Relaxed structures: Im-3m Na(110) on I4/mcm Ir3Si(101)

8 cells of Na(110) on 4 of Ir3Si(101), with [3-3-1] along [1-3-1]; the film is strained by +0.6% and +0.0% in the plane and +0.1% along its normal. The learned potential PET-MAD placed the film on the substrate, for up to three pairs of terminations. DFT then relaxed up to 6 Å on each side of the interface, with the rest of the substrate held and the rest of the film rigid, and the same atoms of each slab alone.

The interface (Ir72Na32Si24), relaxed in r2SCAN+rVV10:
128
Lattice="7.8414 4.7622 0 -5.2276 9.5245 0 0 0 35.84" pbc="T T F"
Ir 1.62 1.317 6.645
Ir -0.994 6.079 6.645
Ir 4.234 6.079 6.645
Ir 1.62 10.841 6.645
Si 0.131 3.999 6.701
Si 5.358 3.999 6.701
Si -2.483 8.761 6.701
Si 2.745 8.761 6.701
Ir 2.54 4.018 6.807
Ir -0.074 8.78 6.807
Ir 5.154 8.78 6.807
Ir 2.54 13.543 6.807
Ir -0.997 1.867 6.983
Ir -3.61 6.629 6.983
Ir 1.617 6.629 6.983
Ir -0.997 11.392 6.983
Ir 0.972 2.876 8.708
Ir -1.642 7.638 8.708
Ir 3.586 7.638 8.708
Ir 0.972 12.4 8.708
Si -0.001 0.678 8.832
Si -2.615 5.441 8.832
Si 2.612 5.441 8.832
Si -0.001 10.203 8.832
Ir 0.023 5.443 8.986
Ir 5.25 5.443 8.986
Ir -2.591 10.205 8.986
Ir 2.637 10.205 8.986
Ir -1.625 3.251 9.215
Ir 3.602 3.251 9.215
Ir -4.239 8.013 9.215
Ir 0.988 8.013 9.215
Ir 1.668 4.349 10.822
Ir 6.896 4.349 10.822
Ir -0.946 9.111 10.822
Ir 4.282 9.111 10.822
Ir 0.003 2.142 11.137
Si 2.605 2.13 11.114
Ir -2.611 6.905 11.137
Si -0.009 6.892 11.114
Ir 2.616 6.905 11.137
Si 5.218 6.892 11.114
Ir 0.003 11.667 11.137
Si 2.605 11.654 11.114
Ir -0.964 4.692 11.4
Ir 4.264 4.692 11.4
Ir -3.577 9.454 11.4
Ir 1.65 9.454 11.4
Ir 0.963 5.75 13.011
Ir 6.191 5.75 13.011
Ir -1.65 10.512 13.011
Ir 3.577 10.512 13.011
Si 0.004 3.566 13.3
Ir 2.64 3.563 13.297
Si 5.226 3.563 13.315
Si -2.612 8.322 13.306
Ir 0.015 8.326 13.3
Si 2.617 8.328 13.309
Ir 5.243 8.326 13.286
Ir 2.63 13.088 13.293
Ir 0.968 1.378 13.584
Ir -1.651 6.133 13.595
Ir 3.575 6.135 13.589
Ir 0.963 10.899 13.597
Ir -0.974 2.442 15.189
Ir -3.59 7.203 15.209
Ir 1.649 7.189 15.201
Ir -0.963 11.951 15.221
Si 0.079 0.241 15.5
Si -2.539 5.028 15.539
Ir -0.002 5.025 15.489
Ir 5.198 5.029 15.482
Ir -2.628 9.787 15.471
Ir 2.588 9.796 15.49
Si 2.702 5.007 15.557
Si 0.078 9.768 15.552
Ir 1.651 2.867 15.741
Ir -0.97 7.618 15.747
Ir 4.264 7.643 15.728
Ir 1.656 12.402 15.754
Ir -1.611 3.818 17.438
Ir 0.999 8.475 17.438
Ir 3.6 3.726 17.475
Ir -4.222 8.585 17.454
Ir -0.004 1.582 17.571
Ir 2.718 6.335 17.634
Ir -2.59 6.379 17.648
Si 5.129 6.449 17.637
Ir 0.151 11.11 17.648
Si 2.386 1.614 17.67
Si -0.197 6.353 17.67
Si 2.547 11.181 17.676
Ir -1.587 9.145 17.842
Ir 0.991 4.312 17.906
Ir 6.157 4.325 17.895
Ir 3.564 9.05 17.883
Na 1.5 9.5 20.115
Na -1.27 11.71 20.124
Na 0.23 2.508 20.229
Na -2.506 4.593 20.206
Na 4.34 5.433 20.173
Na 1.127 6.128 20.284
Na -2.249 7.976 20.283
Na 2.317 13.048 20.261
Na 3.149 7.671 23.225
Na 2.44 4.089 23.268
Na 6.056 4.738 23.346
Na -3.42 10.043 23.274
Na 3.761 11.218 23.3
Na -1.12 3.551 23.447
Na -0.48 7.114 23.397
Na 0.17 10.683 23.366
Na 0.353 2.046 26.294
Na 3.947 2.642 26.294
Na -2.587 5.023 26.294
Na 1.006 5.618 26.294
Na 4.6 6.213 26.294
Na -1.934 8.594 26.294
Na 1.66 9.19 26.294
Na 2.313 12.761 26.294
Na -1.117 3.539 29.251
Na 2.477 4.134 29.251
Na 6.071 4.729 29.251
Na -0.464 7.11 29.251
Na 3.13 7.705 29.251
Na -3.404 10.087 29.251
Na 0.19 10.682 29.251
Na 3.784 11.277 29.251

The strained slab of Im-3m Na(110) alone (Na32), relaxed in r2SCAN+rVV10:
32
Lattice="7.8414 4.7622 0 -5.2276 9.5245 0 0 0 22.4" pbc="T T F"
Na 0.355 2.046 6.824
Na 3.943 2.619 6.822
Na -2.594 4.976 6.815
Na 1 5.606 6.815
Na 4.588 6.184 6.813
Na -1.951 8.555 6.79
Na 1.65 9.175 6.832
Na 2.3 12.779 6.784
Na -1.12 3.525 9.723
Na 2.471 4.13 9.722
Na 6.066 4.712 9.711
Na -0.467 7.094 9.711
Na 3.133 7.686 9.717
Na -3.401 10.057 9.712
Na 0.191 10.66 9.724
Na 3.776 11.264 9.701
Na 0.36 2.046 12.658
Na 3.954 2.641 12.658
Na -2.58 5.022 12.658
Na 1.014 5.618 12.658
Na 4.608 6.213 12.658
Na -1.927 8.594 12.658
Na 1.667 9.19 12.658
Na 2.321 12.761 12.658
Na -1.11 3.538 15.616
Na 2.484 4.134 15.616
Na 6.078 4.729 15.616
Na -0.456 7.11 15.616
Na 3.138 7.705 15.616
Na -3.397 10.086 15.616
Na 0.197 10.682 15.616
Na 3.791 11.277 15.616
